Relaxed point defects in IrEr2Na3S6 (C2/m)

Each is one defect in a periodic cell, named by the atoms that it adds and removes. Nearby atoms may have rearranged, and its site needn't be the most stable one. Unless it was free, the lattice is the bulk crystal's, which may come from another functional.

Er in place of one S atom (Er9Ir4Na12S23, charge +1), loosely relaxed in r2SCAN:
48
Lattice="5.449 -5.6519 -6.6758 5.449 5.6519 -6.6758 7.6153 -5.6519 6.6638" pbc="T T T"
Ir 10.885 -0.002 -13.285
Na 9.78 -1.943 -10.012
S 10.683 0.002 -8.156
S 10.931 -3.955 -8.135
S 7.729 -1.761 -8.087
S 7.728 1.764 -8.096
Er 15.205 -3.835 -6.702
Er 11.918 -1.867 -6.734
Ir 8.709 0.005 -6.692
Er 8.698 -3.829 -6.614
S 6.691 0.003 -5.272
S 16.47 -5.651 -5.195
S 6.381 -3.876 -5.195
S 12.873 -3.94 -5.184
S 9.691 -1.734 -5.242
S 9.698 1.744 -5.24
S 6.381 3.873 -5.193
Er 10.968 -5.65 -4.377
Na 7.487 -5.642 -3.374
Na 7.544 -1.843 -3.353
Na 4.34 0 -3.399
Na 11.028 0.003 -3.416
Na 7.548 1.847 -3.351
Na 14.352 -5.661 -3.31
Na 4.331 -3.71 -3.336
Na 14.196 -1.858 -3.344
Na 10.701 -8.372 -3.097
Na 10.689 -2.924 -3.103
S 8.859 0 -1.708
S 11.679 -5.656 -1.622
S 8.752 -7.404 -1.485
S 8.759 -3.9 -1.486
S 5.477 -1.701 -1.463
S 12.129 -9.613 -1.397
S 12.124 -1.69 -1.401
S 1.962 0.002 -1.378
Ir 9.751 -5.651 -0.079
Er 6.478 -3.775 -0.058
Ir 6.476 -0.006 -0.067
Er 13.041 -7.534 -0.014
Er 13.042 -3.771 -0.024
Er 9.75 -1.815 -0.02
Er 3.244 -1.825 0.054
S 10.746 -7.371 1.376
S 7.78 -5.654 1.394
S 10.751 -3.934 1.371
S 7.421 -1.719 1.497
Na 8.747 -3.791 3.331

Er in place of one S atom (Er9Ir4Na12S23, charge +3), loosely relaxed in r2SCAN:
48
Lattice="5.449 -5.6519 -6.6758 5.449 5.6519 -6.6758 7.6153 -5.6519 6.6638" pbc="T T T"
Na 9.794 -1.954 -10.093
S 10.935 -3.936 -8.201
S 7.688 -1.71 -8.18
S 10.641 -0.001 -8.178
S 7.694 1.706 -8.176
Er 8.667 -3.677 -6.831
Er 11.941 -1.852 -6.791
Er 15.256 -3.823 -6.713
Ir 8.669 -0.005 -6.728
Ir 5.482 -5.652 -6.616
S 9.712 -1.728 -5.289
S 6.691 -0.001 -5.29
S 9.715 1.716 -5.295
S 16.501 -5.651 -5.214
S 12.758 -3.965 -5.185
S 6.528 -3.924 -5.223
S 6.518 3.914 -5.227
Er 11.065 -5.643 -4.202
Na 14.387 -5.648 -3.409
Na 4.349 -3.703 -3.409
Na 7.57 -1.829 -3.385
Na 14.186 -1.809 -3.367
Na 4.328 -0.001 -3.416
Na 10.912 0 -3.382
Na 7.57 1.832 -3.389
Na 10.785 -8.448 -3.162
Na 7.28 -5.661 -3.241
Na 10.787 -2.85 -3.155
S 8.839 -7.373 -1.565
S 11.781 -5.657 -1.588
S 8.844 -3.938 -1.574
S 8.679 0.001 -1.565
S 5.48 -1.717 -1.523
S 12.131 -9.64 -1.393
S 12.128 -1.665 -1.386
S 1.987 -0.003 -1.397
Ir 9.804 -5.654 -0.115
Er 6.501 -3.795 -0.117
Er 3.215 -1.98 -0.147
Er 13.037 -7.551 0.003
Er 13.035 -3.767 -0.008
Er 9.799 -1.828 -0.032
Ir 6.26 -0.002 -0.039
S 7.815 -5.652 1.32
S 10.752 -7.383 1.378
S 10.754 -3.925 1.373
S 7.301 -1.686 1.501
Na 8.74 -3.836 3.307

Er in place of one S atom (Er9Ir4Na12S23, charge +5), loosely relaxed in r2SCAN:
48
Lattice="5.449 -5.6519 -6.6758 5.449 5.6519 -6.6758 7.6153 -5.6519 6.6638" pbc="T T T"
Na 9.573 -2.21 -9.984
S 11.118 -3.868 -8.293
S 10.593 0.053 -8.27
S 7.65 -1.757 -8.085
S 7.597 1.736 -8.053
Er 8.989 -3.753 -6.909
Er 12.072 -1.845 -6.737
Ir 8.685 -0.003 -6.743
Er 15.257 -3.807 -6.629
S 10.06 -5.616 -5.367
S 9.7 -1.746 -5.354
S 12.968 -3.9 -5.288
S 6.74 -0.065 -5.314
S 9.733 1.7 -5.284
S 16.639 -5.655 -5.162
S 6.536 3.975 -5.115
Er 5.771 -5.195 -4.047
Na 10.918 -3.602 -3.488
Na 4.509 0.062 -3.474
Na 11.022 -7.753 -3.415
Na 13.986 -1.795 -3.441
Na 10.876 -0.005 -3.399
Na 7.749 1.843 -3.393
Na 8.734 -5.849 -3.262
Na 14.082 -5.622 -3.338
Na 7.781 -1.671 -3.313
Na 3.766 -2.993 -3.129
S 11.703 -5.512 -1.572
S 5.541 -1.69 -1.562
S 8.772 -3.894 -1.539
S 12.159 -9.62 -1.398
S 8.931 -7.464 -1.397
S 12.012 -1.751 -1.435
S 1.983 0.024 -1.436
S 8.613 0.035 -1.432
Er 12.91 -7.289 -0.213
Ir 9.808 -5.605 -0.064
Er 6.508 -3.715 -0.05
Ir 6.557 0.067 -0.105
Er 13.005 -3.733 0.036
Er 3.331 -1.902 -0.013
Er 9.717 -1.937 -0.01
S 7.792 -5.592 1.344
S 10.786 -7.304 1.404
S 7.484 -1.659 1.369
S 10.751 -3.912 1.451
Na 8.676 -3.77 3.289
Ir 7.666 -5.707 6.5

Er in place of one S atom (Er9Ir4Na12S23, charge -1), loosely relaxed in r2SCAN:
48
Lattice="5.449 -5.6519 -6.6758 5.449 5.6519 -6.6758 7.6153 -5.6519 6.6638" pbc="T T T"
Na 9.82 -1.863 -9.89
S 11.06 -3.822 -8.156
S 10.761 0.064 -8.064
S 7.731 -1.657 -8.023
S 7.732 1.796 -8.046
Er 15.358 -3.835 -6.658
Er 8.878 -3.697 -6.703
Er 12.111 -1.838 -6.662
Ir 11.904 -5.594 -6.648
Ir 8.765 0.067 -6.635
Er 5.512 1.921 -6.553
Er 5.473 -1.68 -6.532
Er 5.681 -5.299 -6.092
S 9.881 -5.605 -5.16
S 12.975 -3.893 -5.228
S 9.772 -1.701 -5.25
S 9.79 1.835 -5.224
S 6.82 0.066 -5.097
S 6.625 3.804 -4.978
S 16.362 -5.563 -4.828
Na 10.921 0.041 -3.799
Na 10.801 -3.862 -3.442
Na 10.935 -7.44 -3.319
Na 14.108 -5.568 -3.25
Na 7.696 -1.931 -3.343
Na 14.166 -1.813 -3.257
Na 4.402 0.061 -3.281
Na 7.775 1.915 -3.257
Na 7.719 -5.604 -3.205
Na 4.364 -3.614 -3.174
S 11.931 -2.318 -1.747
S 5.574 -1.693 -1.466
S 12.113 -9.151 -1.449
S 8.908 -7.344 -1.384
S 11.876 -5.6 -1.361
S 8.852 -3.91 -1.383
Ir 11.84 -0.114 -1.383
S 2.184 0.081 -1.402
S 8.454 0.022 -1.326
Er 6.629 -3.669 0.012
Er 3.362 -1.832 0.009
Er 9.943 -1.779 -0.011
Ir 9.891 -5.625 0.085
S 7.877 -5.592 1.479
S 10.842 -3.854 1.536
S 7.539 -1.643 1.46
S 10.837 -7.382 1.569
Na 8.746 -3.697 3.401

Er in place of one S atom (Er9Ir4Na12S23, charge -3), loosely relaxed in r2SCAN:
48
Lattice="5.449 -5.6519 -6.6758 5.449 5.6519 -6.6758 7.6153 -5.6519 6.6638" pbc="T T T"
Na 9.762 -2.182 -9.99
Na 9.269 1.106 -9.398
S 11.496 -0.019 -8.995
S 11.046 -3.831 -8.189
S 7.879 -1.395 -8.073
S 7.461 1.898 -7.969
Er 8.795 -3.652 -6.886
Er 12.026 -1.725 -6.847
Ir 11.937 -5.509 -6.63
Ir 8.855 0.351 -6.637
Er 15.381 -3.612 -6.333
S 9.724 -1.541 -5.379
S 9.917 -5.478 -5.228
Er 5.547 -5.248 -5.151
S 12.925 -3.717 -5.179
S 6.372 0.041 -5.071
S 9.883 1.849 -5.099
S 16.112 -5.914 -4.962
S 6.567 3.643 -4.963
S 4.368 -2.848 -4.637
Na 4.224 -0.261 -3.579
Na 10.904 -7.503 -3.421
Na 10.839 -3.505 -3.35
Na 13.865 -5.59 -3.313
Na 14.083 -1.76 -3.251
Na 7.484 -1.525 -3.282
Na 10.909 0.009 -3.295
Na 7.695 1.826 -3.338
Na 8.488 -5.708 -3.058
S 8.551 -3.42 -1.86
S 2.494 -0.071 -1.589
S 11.804 -9.258 -1.543
S 11.955 -1.796 -1.489
S 11.69 -5.646 -1.403
S 5.479 -1.572 -1.351
S 8.954 -7.553 -1.329
S 8.563 0.24 -1.261
Ir 13.723 -10.277 -0.867
Er 6.367 -3.847 -0.303
Er 13.135 -7.428 -0.113
Er 9.653 -1.902 -0.137
Ir 9.821 -5.869 0.122
Er 12.861 -3.766 0.112
Er 3.237 -1.964 0.123
S 7.768 -5.586 1.354
S 10.581 -3.962 1.448
S 7.398 -1.707 1.354
Na 8.512 -3.529 3.113

Er in place of one S atom (Er9Ir4Na12S23, charge +2, atomic moments summing to 0.6 μB), loosely relaxed in r2SCAN:
48
Lattice="5.449 -5.6519 -6.6758 5.449 5.6519 -6.6758 7.6153 -5.6519 6.6638" pbc="T T T"
Ir 10.904 0.001 -13.275
Na 9.789 -1.948 -10.03
S 10.927 -3.948 -8.151
S 10.667 0.002 -8.157
S 7.716 -1.739 -8.108
S 7.717 1.743 -8.111
Er 8.675 -3.756 -6.697
Er 15.218 -3.834 -6.694
Er 11.926 -1.864 -6.748
Ir 8.693 0.002 -6.696
S 6.693 0.001 -5.277
S 16.483 -5.652 -5.191
S 6.438 -3.887 -5.195
S 12.827 -3.948 -5.176
S 9.705 -1.732 -5.243
S 9.708 1.737 -5.244
S 6.434 3.885 -5.194
Er 11.033 -5.648 -4.313
Na 4.34 -3.706 -3.354
Na 7.548 -1.831 -3.351
Na 4.325 -0.002 -3.393
Na 11.015 0.002 -3.402
Na 7.547 1.831 -3.352
Na 7.401 -5.649 -3.299
Na 14.378 -5.649 -3.338
Na 14.181 -1.834 -3.346
Na 10.714 -8.401 -3.096
Na 10.708 -2.895 -3.094
S 8.813 0 -1.657
S 11.715 -5.655 -1.613
S 8.782 -7.391 -1.498
S 8.785 -3.913 -1.499
S 5.473 -1.708 -1.477
S 12.129 -9.622 -1.385
S 12.128 -1.68 -1.384
S 1.974 0.001 -1.372
Ir 9.773 -5.652 -0.079
Er 6.482 -3.779 -0.073
Ir 6.401 -0.005 -0.059
Er 13.025 -7.538 0.002
Er 13.023 -3.771 -0.006
Er 3.222 -1.897 -0.019
Er 9.766 -1.817 -0.015
S 10.747 -7.379 1.389
S 7.794 -5.651 1.368
S 10.749 -3.926 1.388
S 7.379 -1.706 1.509
Na 8.732 -3.815 3.332

Er in place of one S atom (Er9Ir4Na12S23, charge +4, atomic moments summing to 0.7 μB), loosely relaxed in r2SCAN:
48
Lattice="5.449 -5.6519 -6.6758 5.449 5.6519 -6.6758 7.6153 -5.6519 6.6638" pbc="T T T"
Na 9.593 -2.196 -9.994
S 11.083 -3.871 -8.282
S 10.606 0.051 -8.261
S 7.658 -1.744 -8.11
S 7.611 1.735 -8.046
Er 8.935 -3.761 -6.898
Er 12.049 -1.856 -6.731
Ir 8.687 -0.009 -6.73
Er 15.269 -3.804 -6.634
S 10.059 -5.611 -5.363
S 12.973 -3.904 -5.29
S 9.702 -1.755 -5.336
S 6.73 -0.06 -5.304
S 9.719 1.718 -5.279
S 16.638 -5.631 -5.139
S 6.521 3.972 -5.119
Er 5.81 -5.178 -4.057
Na 10.94 -3.596 -3.461
Na 4.488 0.063 -3.469
Na 11.037 -7.759 -3.42
Na 13.993 -1.778 -3.426
Na 10.888 -0.002 -3.398
Na 7.719 1.844 -3.388
Na 8.764 -5.852 -3.252
Na 14.086 -5.618 -3.341
Na 7.779 -1.661 -3.313
Na 3.77 -3.025 -3.134
S 11.719 -5.564 -1.567
S 5.536 -1.694 -1.564
S 8.756 -3.9 -1.543
S 12.025 -1.753 -1.469
S 1.991 0.021 -1.459
S 12.137 -9.602 -1.419
S 8.909 -7.475 -1.398
S 8.612 0.044 -1.435
Er 12.933 -7.343 -0.198
Ir 9.796 -5.623 -0.067
Ir 6.558 0.057 -0.11
Er 6.498 -3.713 -0.047
Er 12.99 -3.748 -0.012
Er 3.307 -1.87 -0.021
Er 9.746 -1.935 -0.043
S 7.784 -5.593 1.341
S 10.781 -7.311 1.409
S 10.754 -3.909 1.437
S 7.508 -1.664 1.358
Na 8.681 -3.773 3.289
Ir 7.679 -5.635 6.576

Er in place of one S atom (Er9Ir4Na12S23, charge -2, atomic moments summing to 0.8 μB), loosely relaxed in r2SCAN:
48
Lattice="5.449 -5.6519 -6.6758 5.449 5.6519 -6.6758 7.6153 -5.6519 6.6638" pbc="T T T"
Er 10.593 0.102 -12.828
Na 9.83 -2.12 -9.968
Na 9.375 1.22 -9.565
S 11.067 -0.09 -8.257
S 11.147 -3.777 -8.111
S 7.862 -1.503 -8.147
S 7.535 1.926 -8.015
Er 8.895 -3.665 -6.866
Ir 8.741 0.212 -6.653
Ir 11.936 -5.494 -6.577
Er 12.103 -1.79 -6.583
Er 15.362 -3.494 -6.306
S 9.671 -1.62 -5.268
S 9.876 -5.485 -5.159
S 6.543 0.041 -5.145
S 9.785 1.832 -5.137
S 12.957 -3.764 -5.028
S 6.547 3.867 -4.983
S 15.956 -5.886 -4.908
S 4.762 -3.134 -4.852
Na 4.246 -0.512 -3.85
Na 10.784 -7.485 -3.351
Na 10.789 -3.617 -3.254
Na 7.518 -1.607 -3.259
Na 10.92 0.031 -3.333
Na 7.677 1.877 -3.325
Na 7.826 -5.693 -3.157
Na 13.866 -5.556 -3.216
Na 14.033 -1.634 -3.104
S 8.546 -3.544 -1.753
S 2.757 -0.028 -1.753
S 11.802 -9.339 -1.555
Ir 13.975 -10.132 -1.351
S 11.708 -5.642 -1.369
S 11.901 -1.755 -1.353
S 8.893 -7.442 -1.317
S 5.551 -1.588 -1.33
S 8.553 0.28 -1.212
Er 13.212 -7.463 -0.218
Er 6.472 -3.798 -0.1
Er 9.566 -1.882 -0.074
Er 12.937 -3.787 0.116
Er 3.293 -1.839 0.087
Ir 9.867 -5.875 0.193
S 10.695 -3.947 1.448
S 7.326 -1.668 1.449
S 7.853 -5.55 1.52
Na 8.702 -3.246 2.975

Er in place of one Na atom (Er9Ir4Na11S24, charge +2), relaxed in r2SCAN:
48
Lattice="5.449 -5.6519 -6.6758 5.449 5.6519 -6.6758 7.6153 -5.6519 6.6638" pbc="T T T"
Na 9.806 -2.018 -10.022
S 10.719 0.03 -8.257
S 7.73 1.762 -8.252
S 10.975 -3.942 -8.165
S 7.714 -1.723 -8.141
Ir 8.732 0.035 -6.756
Er 8.738 -3.754 -6.694
Er 15.243 -3.765 -6.706
Er 11.986 -1.884 -6.727
Er 5.465 -1.842 -6.696
Ir 5.442 -5.618 -6.611
S 9.979 -5.65 -5.259
S 12.911 -3.978 -5.315
S 9.726 -1.662 -5.299
S 6.778 0.042 -5.291
S 9.726 1.746 -5.285
S 6.453 3.924 -5.222
S 16.523 -5.622 -5.125
S 6.447 -3.893 -5.117
Na 10.888 -7.554 -3.353
Na 7.747 -5.691 -3.355
Na 7.701 -1.804 -3.396
Na 10.895 0.031 -3.353
Na 7.656 1.886 -3.351
Na 14.037 -5.688 -3.346
Er 4.361 -3.757 -3.345
Na 10.895 -3.764 -3.348
Na 14.076 -1.814 -3.311
Na 4.337 0.06 -3.336
S 5.485 -1.84 -1.619
S 12.066 -9.557 -1.421
S 8.837 -7.388 -1.45
S 11.806 -5.655 -1.445
S 8.879 -3.978 -1.389
S 12.057 -1.663 -1.403
S 1.95 0.04 -1.403
S 8.528 -0.03 -1.424
Ir 6.502 -0.03 -0.05
Ir 9.835 -5.684 0.023
Er 6.545 -3.76 0.001
Er 13.054 -3.759 -0.013
Er 9.797 -1.883 0.03
Er 3.256 -1.846 0.011
S 7.809 -5.68 1.398
S 7.496 -1.734 1.426
S 10.815 -3.943 1.456
S 10.848 -7.497 1.59
Na 8.684 -3.765 3.324

Ir in place of one S atom (Er8Ir5Na12S23, charge +1, atomic moments summing to 1.8 μB), loosely relaxed in r2SCAN:
48
Lattice="5.449 -5.6519 -6.6758 5.449 5.6519 -6.6758 7.6153 -5.6519 6.6638" pbc="T T T"
Na 9.785 -1.893 -10.038
S 10.992 -3.94 -8.131
S 7.716 -1.715 -8.146
S 10.684 -0.002 -8.125
S 7.718 1.712 -8.147
Ir 11.952 -5.651 -6.656
Er 8.662 -3.76 -6.73
Er 15.273 -3.753 -6.699
Er 11.962 -1.87 -6.68
Ir 8.702 -0.002 -6.685
S 16.523 -5.652 -5.259
Ir 10.097 -5.652 -5.179
S 6.46 -3.952 -5.231
S 12.988 -3.927 -5.236
S 9.702 -1.744 -5.23
S 6.715 0 -5.239
S 9.706 1.739 -5.233
S 6.455 3.941 -5.23
Na 14.161 -5.655 -3.362
Na 4.335 -3.763 -3.363
Na 7.629 -1.901 -3.354
Na 14.164 -1.875 -3.368
Na 4.361 -0.002 -3.352
Na 10.89 -0.002 -3.37
Na 7.63 1.901 -3.357
Na 10.963 -7.739 -3.249
Na 7.421 -5.652 -3.22
Na 10.965 -3.57 -3.25
S 12.081 -9.589 -1.467
S 8.803 -7.365 -1.479
S 11.787 -5.658 -1.488
S 8.808 -3.938 -1.485
S 5.54 -1.71 -1.453
S 12.08 -1.716 -1.47
S 1.979 -0.004 -1.489
S 8.55 0 -1.458
Er 13.06 -7.524 -0.012
Ir 9.809 -5.652 -0.031
Er 6.515 -3.783 -0.011
Er 13.055 -3.788 -0.021
Er 3.211 -1.896 -0.047
Er 9.828 -1.898 -0.02
Ir 0.009 -0.003 -0.006
S 10.796 -7.38 1.441
S 7.811 -5.65 1.41
S 10.798 -3.927 1.441
S 7.535 -1.728 1.436
Na 8.712 -3.78 3.312

Ir in place of one S atom (Er8Ir5Na12S23, charge -1), loosely relaxed in r2SCAN:
48
Lattice="5.449 -5.6519 -6.6758 5.449 5.6519 -6.6758 7.6153 -5.6519 6.6638" pbc="T T T"
Na 9.785 -1.901 -10.006
S 11.026 -3.953 -8.146
S 7.738 -1.748 -8.116
S 10.702 -0.002 -8.127
S 7.739 1.744 -8.118
Er 15.212 -3.793 -6.706
Er 5.468 -1.893 -6.685
Er 11.931 -1.905 -6.672
Ir 8.711 -0.002 -6.688
Er 5.467 1.886 -6.691
Er 8.715 -3.906 -6.62
S 16.498 -5.652 -5.25
Ir 10.041 -5.652 -5.219
S 6.398 -3.943 -5.209
S 12.997 -3.92 -5.21
S 9.689 -1.744 -5.233
S 6.719 -0.001 -5.242
S 9.694 1.741 -5.237
S 6.394 3.934 -5.21
Na 7.628 -1.905 -3.357
Na 14.163 -1.912 -3.381
Na 10.9 -0.001 -3.375
Na 7.633 1.904 -3.364
Na 10.893 -7.659 -3.286
Na 7.568 -5.655 -3.324
Na 14.16 -5.659 -3.325
Na 4.335 -3.749 -3.326
Na 10.898 -3.649 -3.288
Na 4.355 -0.001 -3.347
S 8.675 0.001 -1.575
S 12.074 -9.568 -1.478
S 8.779 -7.372 -1.45
S 11.783 -5.655 -1.461
S 8.785 -3.932 -1.458
S 5.571 -1.699 -1.468
S 12.071 -1.739 -1.478
S 1.936 -0.002 -1.511
Ir 6.633 -0.002 -0.069
Ir 9.793 -5.652 -0.011
Er 6.486 -3.75 -0.003
Er 9.761 -1.858 -0.027
Ir 13.041 -0.003 -0.022
Er 3.262 -1.749 0.06
S 10.804 -7.385 1.427
S 7.788 -5.652 1.421
S 10.806 -3.919 1.426
S 7.54 -1.738 1.464
Na 8.713 -3.742 3.295

Ir in place of one S atom (Er8Ir5Na12S23, charge -3), loosely relaxed in r2SCAN:
48
Lattice="5.449 -5.6519 -6.6758 5.449 5.6519 -6.6758 7.6153 -5.6519 6.6638" pbc="T T T"
Na 9.782 -1.901 -9.974
S 11.067 -3.967 -8.125
S 7.717 -1.742 -8.121
S 10.694 -0.004 -8.097
S 7.722 1.74 -8.126
Er 15.139 -3.851 -6.734
Er 5.475 -1.908 -6.675
Er 11.904 -1.932 -6.654
Ir 8.695 -0.002 -6.679
Er 5.485 1.907 -6.684
Er 8.723 -3.941 -6.564
Ir 10.135 -5.647 -5.394
S 16.47 -5.656 -5.256
S 6.329 -3.926 -5.192
S 13.012 -3.911 -5.163
S 9.666 -1.745 -5.224
S 6.701 -0.001 -5.219
S 9.67 1.744 -5.232
S 6.328 3.922 -5.189
Na 7.816 -5.65 -3.481
Na 14.159 -1.918 -3.381
Na 10.989 0.001 -3.412
Na 10.797 -7.529 -3.311
Na 14.136 -5.654 -3.3
Na 4.335 -3.756 -3.298
Na 10.797 -3.773 -3.305
Na 7.627 -1.923 -3.346
Na 4.341 -0.001 -3.328
Na 7.631 1.921 -3.349
S 8.856 -0.002 -1.76
S 12.074 -9.541 -1.486
S 12.074 -1.764 -1.49
S 1.925 0 -1.506
S 8.731 -7.388 -1.409
S 11.746 -5.653 -1.396
S 8.737 -3.921 -1.414
S 5.614 -1.689 -1.447
Er 9.691 -1.806 -0.059
Ir 6.896 -0.006 -0.102
Ir 9.751 -5.653 0.019
Er 6.459 -3.726 0.013
Ir 13.012 -0.003 -0.028
Er 3.277 -1.709 0.113
S 10.779 -7.397 1.419
S 10.784 -3.911 1.41
S 7.737 -5.654 1.453
S 7.565 -1.748 1.51
Na 8.711 -3.737 3.293

Ir in place of one S atom (Er8Ir5Na12S23, charge -2, atomic moments summing to 0.7 μB), loosely relaxed in r2SCAN:
48
Lattice="5.449 -5.6519 -6.6758 5.449 5.6519 -6.6758 7.6153 -5.6519 6.6638" pbc="T T T"
Na 9.783 -1.897 -9.988
S 11.04 -3.96 -8.139
S 7.728 -1.75 -8.11
S 10.698 -0.004 -8.106
S 7.731 1.748 -8.111
Er 15.167 -3.831 -6.73
Er 5.463 -1.902 -6.68
Er 11.921 -1.926 -6.668
Ir 8.703 -0.002 -6.681
Er 5.464 1.898 -6.686
Er 8.727 -3.933 -6.581
Ir 10.082 -5.65 -5.275
S 16.481 -5.654 -5.256
S 6.361 -3.928 -5.202
S 13.005 -3.915 -5.187
S 9.686 -1.746 -5.231
S 6.705 0 -5.235
S 9.687 1.743 -5.233
S 6.357 3.922 -5.201
Na 7.702 -5.654 -3.412
Na 7.628 -1.906 -3.357
Na 14.159 -1.916 -3.383
Na 10.963 0 -3.393
Na 7.627 1.908 -3.358
Na 10.847 -7.607 -3.286
Na 14.148 -5.656 -3.306
Na 4.335 -3.76 -3.312
Na 10.851 -3.698 -3.283
Na 4.348 -0.001 -3.346
S 8.799 0.001 -1.694
S 12.079 -9.55 -1.482
S 12.076 -1.754 -1.481
S 5.588 -1.695 -1.461
S 1.932 -0.002 -1.503
S 8.751 -7.384 -1.43
S 11.765 -5.655 -1.435
S 8.755 -3.923 -1.434
Er 9.715 -1.823 -0.053
Ir 6.751 -0.004 -0.092
Ir 9.771 -5.653 0.002
Er 6.473 -3.731 0.005
Ir 13.027 -0.002 -0.025
Er 3.277 -1.72 0.099
S 10.786 -7.396 1.417
S 7.763 -5.654 1.431
S 10.789 -3.911 1.413
S 7.552 -1.744 1.489
Na 8.711 -3.739 3.292

Ir in place of one Na atom (Er8Ir5Na11S24, charge +2), loosely relaxed in r2SCAN:
48
Lattice="5.449 -5.6519 -6.6758 5.449 5.6519 -6.6758 7.6153 -5.6519 6.6638" pbc="T T T"
Ir 10.853 0.018 -13.249
Na 9.807 -2.023 -10.023
S 10.632 0.094 -8.372
S 7.913 1.672 -8.382
S 10.953 -3.928 -8.129
S 7.692 -1.767 -8.097
Er 11.913 -1.789 -6.769
Ir 8.767 0.015 -6.791
Ir 12 -5.562 -6.648
Er 8.737 -3.781 -6.649
Er 15.252 -3.709 -6.624
Er 5.443 -1.898 -6.596
S 9.987 -5.687 -5.269
S 12.883 -3.88 -5.294
S 9.715 -1.682 -5.263
S 6.796 0.055 -5.312
S 9.752 1.747 -5.322
S 6.47 3.882 -5.266
S 16.602 -5.55 -5.003
S 6.257 -3.985 -4.974
Na 10.888 -7.565 -3.354
Na 7.72 -5.695 -3.373
Na 10.895 -3.757 -3.35
Na 7.641 -1.775 -3.38
Na 4.358 0.019 -3.351
Na 10.895 0.045 -3.353
Na 7.664 1.911 -3.365
Na 14.076 -5.685 -3.343
Ir 4.359 -3.888 -3.344
Na 14.149 -1.765 -3.33
S 5.344 -2.093 -1.872
S 12.035 -9.556 -1.383
S 8.82 -7.342 -1.425
S 11.795 -5.694 -1.428
S 8.903 -3.881 -1.415
S 12.073 -1.68 -1.436
S 8.531 0.026 -1.372
S 1.927 0.056 -1.373
Ir 9.778 -5.56 -0.058
Er 13.066 -3.789 -0.062
Er 6.528 -3.703 -0.09
Er 3.278 -1.891 -0.085
Er 9.875 -1.796 0.069
S 7.8 -5.615 1.349
S 10.835 -3.933 1.417
S 7.511 -1.687 1.395
S 10.991 -7.766 1.849
Na 8.677 -3.738 3.345

Ir in place of one Na atom (Er8Ir5Na11S24, charge +1, atomic moments summing to 0.8 μB), loosely relaxed in r2SCAN:
48
Lattice="5.449 -5.6519 -6.6758 5.449 5.6519 -6.6758 7.6153 -5.6519 6.6638" pbc="T T T"
Na 9.787 -2.02 -10.033
S 7.944 1.648 -8.378
S 10.657 0.006 -8.32
S 10.928 -3.951 -8.097
S 7.668 -1.773 -8.076
Ir 8.757 0.005 -6.771
Er 11.929 -1.834 -6.744
Ir 5.425 -5.615 -6.574
Ir 12.012 -5.587 -6.637
Er 8.674 -3.779 -6.607
Er 15.271 -3.68 -6.606
Er 5.393 -1.83 -6.587
S 9.991 -5.696 -5.266
S 12.903 -3.912 -5.268
S 6.784 0.077 -5.295
S 9.771 1.739 -5.329
S 6.485 3.899 -5.266
S 9.708 -1.691 -5.24
S 16.614 -5.559 -5.02
S 6.279 -3.965 -4.995
Na 14.104 -5.7 -3.359
Na 10.88 -3.738 -3.366
Na 10.913 0.055 -3.362
Na 7.661 1.94 -3.351
Na 10.895 -7.558 -3.349
Na 7.704 -5.68 -3.349
Ir 4.411 -3.932 -3.32
Na 14.169 -1.768 -3.338
Na 7.641 -1.747 -3.331
Na 4.323 0.016 -3.345
S 5.325 -2.084 -1.853
S 8.777 -3.714 -1.635
S 12.051 -9.533 -1.382
S 8.82 -7.336 -1.421
S 11.787 -5.647 -1.446
S 12.078 -1.665 -1.436
S 1.946 0.042 -1.383
S 8.548 0.092 -1.358
Er 6.578 -3.774 -0.15
Ir 9.74 -5.492 -0.108
Er 13.056 -3.76 -0.058
Er 3.311 -1.905 -0.081
Er 9.795 -1.897 -0.034
S 7.799 -5.634 1.361
S 10.836 -3.907 1.416
S 7.514 -1.732 1.387
S 11.064 -7.882 1.954
Na 8.679 -3.751 3.332
